Relaxed structures: Al0.6875Ga0.3125P/Al0.375Ga0.625P on GaP(001)

Each layer is strained to the substrate's lattice, and an alloy is one quasirandom cell.

A superlattice of the two layers (Al27Ga21P48), relaxed in r2SCAN:
96
Lattice="7.6863 0 0 0 7.6863 0 0 0 32.8017" pbc="T T T"
Al 0 0 0.683
Al 0 3.843 0.684
Al 3.843 3.842 0.688
Ga 3.843 7.684 0.683
P 1.921 3.845 2.055
P 5.765 3.844 2.054
P 1.922 7.685 2.056
P 5.765 7.685 2.055
Al 1.923 1.923 3.424
Al 5.763 1.923 3.424
Al 1.923 5.764 3.425
Al 5.763 5.764 3.424
P 0 1.92 4.793
P 3.843 1.92 4.795
P 3.844 5.766 4.794
P 7.685 5.767 4.792
Al 0.001 3.845 6.16
Ga 3.844 3.845 6.164
Al 0 7.685 6.164
Al 3.843 7.685 6.165
P 1.922 0 7.529
P 5.764 0 7.529
P 1.922 3.842 7.53
P 5.766 3.844 7.529
Al 1.922 1.92 8.896
Ga 5.762 1.921 8.895
Ga 1.923 5.765 8.896
Ga 5.762 5.766 8.896
P 0 1.923 10.262
P 3.842 1.923 10.264
P -0.001 5.764 10.263
P 3.843 5.763 10.264
Ga 3.845 -0.001 11.627
Al 7.685 0.001 11.627
Al 3.845 3.842 11.632
Al 7.685 3.843 11.63
P 1.921 0 12.998
P 5.765 -0.001 13
P 1.922 3.843 12.998
P 5.764 3.844 13.001
Al 1.923 1.922 14.368
Al 5.764 1.922 14.369
Al 1.923 5.764 14.366
Al 5.764 5.764 14.368
P 0 1.919 15.737
P 3.843 1.922 15.737
P 0.001 5.767 15.733
P 3.843 5.765 15.734
Ga 0 3.846 17.101
Ga 3.843 3.847 17.102
Al 0 7.683 17.105
Ga 3.843 7.684 17.103
P 1.923 0.001 18.47
P 5.764 0.001 18.47
P 1.922 3.841 18.467
P 5.764 3.841 18.467
Al 1.924 1.922 19.836
Al 5.762 1.922 19.836
Ga 1.924 5.762 19.831
Ga 5.762 5.762 19.831
P 0 1.921 21.2
P 3.843 1.923 21.203
P 0 5.765 21.198
P 3.843 5.766 21.201
Al 3.843 0.001 22.57
Al 0 3.844 22.563
Ga 3.843 3.847 22.568
Al 0 7.685 22.568
P 1.922 3.845 23.93
P 5.765 3.845 23.93
P 1.921 7.685 23.933
P 5.765 7.685 23.933
Ga 1.923 1.924 25.296
Ga 5.763 1.924 25.296
Ga 1.923 5.762 25.297
Ga 5.763 5.762 25.297
P 0 1.923 26.66
P 3.843 1.923 26.661
P 0 5.764 26.657
P 3.843 5.765 26.659
Ga 0 3.846 28.021
Ga 3.843 3.847 28.021
Al 0 7.683 28.021
Ga 3.843 7.684 28.021
P 1.921 0 29.385
P 5.765 0 29.384
P 1.923 3.842 29.387
P 5.763 3.842 29.387
Ga 1.924 5.765 30.749
Ga 5.763 5.765 30.749
Al 1.923 1.92 30.752
Al 5.763 1.92 30.752
P 0 1.921 32.118
P 3.843 1.924 32.12
P 0 5.765 32.118
P 3.843 5.762 32.119
